Relaxed surfaces of NbB2 (P6/mmm)

Miller indices refer to the conventional cell with roughly a = 3.1 Å, c = 3.3 Å. A slab's termination, or an adsorbate's site, needn't be the most stable one. Unless it was free, the lattice is the bulk crystal's, which may come from another functional.

A (10-11) slab (8 B and 4 Nb atoms), relaxed in RPBE:
12
Lattice="3.1238 0 0 1.5619 4.2989 0 0 0 21.7882" pbc="T T F"
B 1.562 0.809 7.457
B 3.124 0.192 7.821
Nb 3.124 2.646 7.841
B 1.562 3.366 9.488
Nb 1.562 0.917 9.858
B 3.124 2.774 10.18
B 3.124 1.611 11.609
Nb 1.562 3.467 11.93
B 1.562 1.018 12.3
Nb 3.124 1.738 13.947
B 3.124 4.192 13.967
B 1.562 3.576 14.331

A (10-11) slab with H added as an adsorbate (24 B, 1 H and 12 Nb atoms), relaxed in RPBE with the first 18 atoms held:
37
Lattice="4.6857 4.2989 0 -4.6857 4.2989 0 0 0 21.7882" pbc="T T F"
B -3.124 5.108 6.207
B 0 5.108 6.207
B 3.124 5.108 6.207
B 0 0.192 6.571
Nb 0 2.646 6.591
B -1.562 4.491 6.571
B 1.562 4.491 6.571
Nb -1.562 6.945 6.591
Nb 1.562 6.945 6.591
B -1.562 3.366 8.238
B 1.562 3.366 8.238
B 0 7.665 8.238
Nb -3.124 5.216 8.608
Nb 0 5.216 8.608
Nb 3.124 5.216 8.608
B 0 2.774 8.93
B -1.562 7.073 8.93
B 1.562 7.073 8.93
B 0.001 1.614 10.354
B -1.563 5.913 10.354
B 1.562 5.92 10.359
Nb -1.561 3.469 10.674
Nb 1.562 3.462 10.702
Nb 0 7.768 10.674
B -3.124 5.324 11.044
B 0.006 5.317 11.051
B 3.118 5.317 11.051
B -0.013 4.233 12.645
B 3.137 4.233 12.645
Nb -0.019 1.744 12.683
B -3.123 4.212 12.691
Nb -1.543 6.043 12.683
Nb 1.562 6.084 12.701
B -1.557 3.599 13.083
B 1.562 3.665 13.133
B -0.004 7.898 13.083
H 1.562 2.794 14.067
